Relaxed structures from a DFT study of the aqueous equilibrium [Zn(C2H7O7P2)(H2O)4]⁺ ⇌ [Zn(C2H6O7P2)(H2O)4] + H⁺; ligand, in any protonation state: 1-hydroxyethane-1,1-diphosphonate

They can include metastable forms and fragments. Learned potentials proposed many of the starting structures.

A dissolved species (2 C, 17 H, 12 O, 2 P and 1 Zn atoms, charge +1, singlet), relaxed in B3LYP-D4 in a continuum of water:
34
pbc="F F F"
Zn -0.976 -1.552 -0.925
O 1.579 1.505 -1.261
P 1.234 2.399 -0.126
O 2.255 3.599 0.062
O -0.115 3.2 -0.251
C 1.141 1.515 1.495
C 2.389 0.662 1.723
O 0.955 2.491 2.52
P -0.413 0.501 1.527
O -0.177 -0.797 0.806
O -1.535 1.378 1.017
O -0.618 0.12 3.063
H 2.515 -0.076 0.921
H 2.304 0.134 2.684
H 3.281 1.306 1.754
O -2.633 -2.321 0.207
O -1.881 -2.428 -2.674
O -2.168 0.181 -1.337
O 0.667 -0.875 -2.05
O 0.047 -3.42 -0.625
H 3.189 3.377 -0.103
H -0.866 2.67 0.155
H 1.78 2.988 2.644
H -0.849 0.868 3.641
H -2.394 -2.557 1.118
H -3.051 -3.115 -0.164
H -1.266 -2.92 -3.244
H -2.314 -1.785 -3.259
H -1.802 0.71 -2.063
H -2.085 0.75 -0.531
H 0.994 0.016 -1.753
H 0.482 -0.788 -2.998
H 0.823 -3.524 -1.2
H -0.492 -4.213 -0.778

A dissolved species (2 C, 15 H, 11 O, 2 P and 1 Zn atoms, charge +1, singlet), relaxed in B3LYP-D4 in a continuum of water:
31
pbc="F F F"
Zn -0.862 -0.501 1.411
O -1.625 1.679 -1.214
P -0.218 1.732 -0.69
O 0.023 1.238 0.721
O 0.382 3.212 -0.716
C 0.813 0.701 -1.849
C 2.196 1.289 -2.115
O 0.122 0.554 -3.094
P 0.95 -1.002 -1.144
O -0.302 -1.423 -0.436
O 2.224 -1.122 -0.237
O 1.345 -1.922 -2.365
H 2.084 2.252 -2.633
H 2.784 0.612 -2.752
H 2.741 1.453 -1.177
O -1.317 0.317 3.309
O -2.758 0.072 0.649
O -1.505 -2.414 2.039
O 1.154 -0.994 2.207
H 0.184 3.722 -1.52
H -0.833 0.656 -2.928
H 2.001 -1.088 0.738
H 0.849 -1.735 -3.184
H -1.116 -0.259 4.065
H -2.25 0.567 3.416
H -2.555 0.664 -0.121
H -3.267 -0.671 0.29
H -2.348 -2.433 2.521
H -1.61 -3.041 1.304
H 1.52 -0.3 2.781
H 1.193 -1.815 2.726

A dissolved species (2 C, 15 H, 11 O, 2 P and 1 Zn atoms, charge +1, singlet), relaxed in B3LYP-D4 in a continuum of water:
31
pbc="F F F"
Zn -0.967 -0.689 -1.283
O 1.194 2.38 -0.916
P 1.476 2.129 0.52
O 1.002 3.299 1.474
O 2.991 2.022 0.927
C 0.718 0.548 1.105
C 0.717 0.466 2.63
O -0.623 0.522 0.575
P 1.654 -0.863 0.324
O 1.044 -1.066 -1.044
O 3.119 -0.58 0.441
O 1.218 -2.176 1.142
H 0.171 1.319 3.058
H 1.744 0.474 3.02
H 0.229 -0.467 2.948
O -3.019 -0.217 -1.035
O -1.381 -2.441 -0.105
O -1.175 -1.789 -3.071
O -0.671 1.099 -2.337
H 0.181 3.745 1.199
H 3.327 1.09 0.763
H -1.255 0.314 1.283
H 1.625 -2.296 2.018
H -3.638 -0.898 -1.347
H -3.285 0.6 -1.488
H -2.178 -2.377 0.445
H -0.646 -2.612 0.516
H -1.461 -2.708 -2.938
H -1.798 -1.416 -3.717
H 0.033 1.618 -1.864
H -0.344 0.967 -3.241

A dissolved species (2 C, 15 H, 11 O, 2 P and 1 Zn atoms, charge +1, singlet), relaxed in B3LYP-D4 in a continuum of water:
31
pbc="F F F"
Zn -0.942 -0.501 1.32
O -1.601 1.836 -1.227
P -0.197 1.797 -0.7
O 0.011 1.234 0.691
O 0.391 3.28 -0.771
C 0.789 0.757 -1.901
C 2.167 1.341 -2.213
O 0.05 0.638 -3.115
P 0.949 -0.933 -1.177
O -0.304 -1.406 -0.504
O 2.188 -0.976 -0.205
O 1.369 -1.786 -2.434
H 2.751 1.494 -1.295
H 2.039 2.309 -2.717
H 2.726 0.667 -2.878
O -1.483 0.309 3.199
O -2.793 0.106 0.481
O -1.632 -2.411 1.903
O 1.031 -1.007 2.204
H 1.234 3.416 -0.303
H -0.892 0.789 -2.913
H 1.924 -0.989 0.759
H 1.571 -2.726 -2.268
H -1.307 -0.265 3.962
H -2.422 0.549 3.266
H -3.267 -0.619 0.042
H -2.557 0.751 -0.235
H -1.726 -3.029 1.159
H -2.488 -2.424 2.362
H 1.357 -0.343 2.836
H 1.063 -1.858 2.674

A dissolved species with 12 outer waters (2 C, 41 H, 24 O, 2 P and 1 Zn atoms, charge +1, singlet), relaxed in B3LYP-D4 in a continuum of water:
70
pbc="F F F"
Zn -0.716 -1.75 -0.666
O 1.278 1.627 -1.334
P 1.1 2.548 -0.161
O 2.054 3.777 -0.167
O -0.323 3.23 -0.114
C 1.295 1.657 1.445
C 2.619 0.888 1.443
O 1.342 2.594 2.511
P -0.138 0.492 1.685
O 0.148 -0.795 0.947
O -1.402 1.224 1.252
O -0.161 0.142 3.219
H 2.659 0.162 0.622
H 2.732 0.351 2.396
H 3.458 1.593 1.338
O -2.28 -2.64 0.463
O -1.63 -2.615 -2.458
O -2.005 -0.044 -1.057
O 0.908 -1.022 -1.836
O 0.375 -3.591 -0.331
H 3.048 3.623 -0.431
H -0.974 2.615 0.333
H 0.575 3.225 2.53
H -0.521 0.835 3.878
H -2.07 -2.665 1.435
H -2.366 -3.57 0.182
H -1.226 -2.195 -3.249
H -2.573 -2.312 -2.462
H -1.665 0.518 -1.797
H -1.954 0.517 -0.247
H 1.084 -0.084 -1.586
H 0.652 -1.002 -2.789
H 1.22 -3.627 -0.842
H -0.194 -4.338 -0.617
O -4.082 -1.425 -2.207
H -3.54 -0.807 -1.664
H -4.662 -1.877 -1.576
O 3.887 1.1 -2.149
H 3.95 1.153 -3.114
H 2.933 1.225 -1.946
O -1.815 -5.046 -1.113
H -2.031 -5.925 -1.459
H -1.853 -4.431 -1.875
O -1.586 -2.668 3.096
H -0.645 -2.926 2.944
H -1.516 -1.731 3.349
O 4.472 3.371 -0.807
H 4.808 4.066 -1.394
H 4.401 2.553 -1.369
O -1.164 1.791 4.924
H -1.829 2.256 4.36
H -0.535 2.478 5.195
O -2.728 2.836 2.959
H -2.39 2.195 2.285
H -3.686 2.907 2.837
O -0.553 4.505 2.824
H -1.43 4.059 2.84
H -0.57 5.067 2.035
O 1.069 -3.037 2.319
H 0.903 -3.538 1.494
H 0.943 -2.12 1.994
O -0.878 1.418 -3.076
H -0.068 1.645 -2.563
H -1.263 2.26 -3.36
O 2.734 -3.067 -1.58
H 2.947 -3.434 -2.451
H 2.252 -2.229 -1.764
O -0.315 -0.97 -4.272
H 0.072 -0.985 -5.16
H -0.582 -0.039 -4.092

A dissolved species with 12 outer waters (2 C, 39 H, 23 O, 2 P and 1 Zn atoms, charge +1, singlet), relaxed in B3LYP-D4 in a continuum of water:
67
pbc="F F F"
Zn 0.075 -0.424 0.758
O -1.008 1.868 -1.692
P 0.436 2.016 -1.274
O 0.748 1.417 0.093
O 0.895 3.529 -1.271
C 1.524 1.165 -2.52
C 2.815 1.941 -2.786
O 0.848 1.017 -3.761
P 1.941 -0.527 -1.872
O 0.755 -1.159 -1.191
O 3.179 -0.417 -0.911
O 2.481 -1.342 -3.081
H 2.568 2.888 -3.285
H 3.476 1.359 -3.444
H 3.349 2.162 -1.853
O -0.542 0.418 2.604
O -1.865 -0.122 -0.12
O -0.362 -2.394 1.351
O 2.148 -0.611 1.487
H 0.485 4.033 -0.479
H 0.01 0.51 -3.665
H 2.92 -0.53 0.059
H 1.781 -1.705 -3.765
H -0.202 -0.072 3.405
H -1.526 0.397 2.658
H -1.708 0.629 -0.751
H -2.148 -0.881 -0.691
H -1.229 -2.471 1.842
H -0.414 -2.993 0.569
H 2.41 0.239 1.925
H 2.256 -1.355 2.125
O -2.481 -2.101 -1.851
H -3.359 -2.507 -1.911
H -1.844 -2.828 -1.648
O -2.631 -2.483 2.756
H -3.297 -3.099 2.414
H -3.008 -1.584 2.613
O -3.227 0.136 2.19
H -3.994 0.72 2.282
H -2.954 0.152 1.24
O 0.253 3.063 2.991
H -0.1 3.366 3.841
H -0.09 2.145 2.873
O 0.405 -0.931 4.713
H 0.951 -1.631 4.285
H 1.03 -0.401 5.231
O 1.71 -2.737 3.102
H 0.954 -2.873 2.482
H 2.125 -3.601 3.241
O 0.77 -2.202 -4.726
H 0.58 -3.141 -4.573
H -0.064 -1.716 -4.489
O -0.346 -3.592 -1.102
H 0.235 -2.824 -1.32
H 0.101 -4.389 -1.424
O -0.306 4.632 0.751
H -0.085 4.108 1.558
H -1.215 4.33 0.51
O 2.661 2.008 1.931
H 2.08 1.956 1.136
H 2.073 2.449 2.575
O -1.329 -0.7 -3.919
H -1.812 -1.174 -3.198
H -2.002 -0.449 -4.569
O -2.666 3.501 -0.183
H -3.068 2.929 0.489
H -2.145 2.887 -0.754
